Relaxed point defects in BiScB2O6 (R-3)

Each is one defect in a periodic cell, named by the atoms that it adds and removes. Nearby atoms may have rearranged, and its site needn't be the most stable one. Unless it was free, the lattice is the bulk crystal's, which may come from another functional.

One O vacancy (B26Bi13O77Sc13), relaxed in r2SCAN:
129
Lattice="9.8984 -2.8574 5.3768 -7.4238 -7.1436 5.3768 2.4746 -10.001 -5.3768" pbc="T T T"
Sc 2.493 -7.22 -2.756
Sc 0.002 -11.428 -2.683
Sc 4.949 -11.448 -2.693
B -0.011 -14.292 -1.434
O -0.575 -13.03 -1.393
O 4.37 -13.027 -1.4
O 1.663 -11.091 -1.425
O 6.603 -11.106 -1.369
O -1.091 -10.161 -1.435
O 3.835 -10.111 -1.411
B 2.468 -9.975 -1.428
B 7.422 -10.003 -1.429
O 1.891 -8.716 -1.413
O 4.064 -6.833 -1.416
B 0.103 -5.611 -1.362
Bi 2.263 -4.485 -0.171
Bi 7.42 -12.857 -0.013
Bi -2.47 -12.834 -0.009
Bi 2.478 -12.845 0.005
Bi -0.006 -8.6 0.047
Bi 4.951 -8.575 0.014
O -1.906 -16.959 1.449
B -2.462 -15.708 1.444
B 2.481 -15.705 1.434
O -3.838 -15.577 1.426
O 1.112 -15.573 1.426
O 6.054 -15.583 1.449
O -1.67 -14.583 1.414
O 3.287 -14.585 1.42
O 8.236 -14.618 1.446
O 5.541 -12.675 1.44
O 10.444 -12.7 1.42
B 9.905 -11.436 1.432
O -1.361 -11.271 1.41
O 3.609 -11.282 1.438
O 8.542 -11.261 1.435
O -4.143 -10.339 1.412
O 0.826 -10.322 1.427
O 10.737 -10.338 1.389
O -1.934 -8.403 1.445
O 3.026 -8.441 1.429
O 7.989 -8.376 1.429
B -2.491 -7.146 1.447
B 7.416 -7.123 1.448
O 1.095 -7.034 1.436
O 6.05 -6.986 1.446
O 3.269 -6.073 1.428
O -1.682 -6.033 1.412
O 0.516 -4.134 1.421
O 5.516 -4.102 1.437
B -0.01 -2.864 1.439
O -1.381 -2.704 1.429
O 0.8 -1.753 1.418
O -4.43 -12.705 1.476
O 0.558 -12.687 1.458
B 0.005 -11.431 1.452
B 4.979 -11.416 1.464
O 5.784 -10.297 1.47
B 2.471 -7.182 1.456
O 3.632 -2.635 1.563
Sc -0.004 -14.291 2.693
Sc 4.953 -14.279 2.687
Sc -2.496 -10.017 2.698
Sc 2.488 -10.018 2.709
Sc 7.48 -9.966 2.694
Sc -0.021 -5.719 2.691
Sc 4.914 -5.695 2.668
O 4.151 -18.256 3.93
O 1.369 -17.294 3.935
B 4.962 -17.145 3.932
O 6.606 -13.926 3.944
O 3.839 -13.009 3.945
B -2.52 -12.876 3.913
B 2.47 -12.859 3.936
B 7.446 -12.836 3.926
O -3.069 -11.625 3.883
O -5.774 -9.717 3.901
O -0.81 -9.69 3.922
O 9.321 -9.635 3.912
B -4.957 -8.609 3.933
B -0.001 -8.576 3.927
B 4.975 -8.575 3.938
O 4.42 -7.317 3.944
O 9.375 -7.267 3.947
O -3.289 -5.405 3.937
O 1.646 -5.399 3.938
O 6.596 -5.378 3.947
O -1.115 -4.421 3.945
O 8.784 -4.42 3.936
B 2.455 -4.285 3.942
B 7.41 -4.272 3.917
O 6.865 -3.009 3.925
O 6.331 -17.293 3.957
O -0.555 -15.886 3.952
O 4.408 -15.882 3.959
O 1.66 -13.976 3.956
O -1.153 -13.047 3.951
O 1.912 -11.604 3.952
O 6.936 -11.557 3.962
O 4.157 -9.685 3.961
O -3.59 -8.734 3.954
O 1.369 -8.719 3.95
O 6.347 -8.727 3.967
O -5.524 -7.347 3.956
O -0.565 -7.319 3.953
O 3.823 -4.438 3.982
Bi 9.883 -2.892 5.348
Bi 2.472 -15.716 5.356
Bi -0.049 -11.42 5.38
Bi 4.973 -11.438 5.365
Bi -2.477 -7.178 5.393
Bi 2.484 -7.138 5.365
Bi 7.391 -7.111 5.397
O -1.597 -8.888 6.746
B 4.931 -14.297 6.827
O 3.562 -14.14 6.791
O 0.797 -13.148 6.798
O 3.06 -11.246 6.774
B -2.464 -9.976 6.846
B 2.481 -9.996 6.797
O 1.111 -9.873 6.786
O 6.036 -9.864 6.808
O 3.276 -8.873 6.803
O 0.583 -6.956 6.796
O 5.508 -6.985 6.805
B 4.948 -5.722 6.835
Sc 2.465 -12.827 8.02
Sc 0.016 -8.561 8.045
Sc 4.943 -8.591 8.078
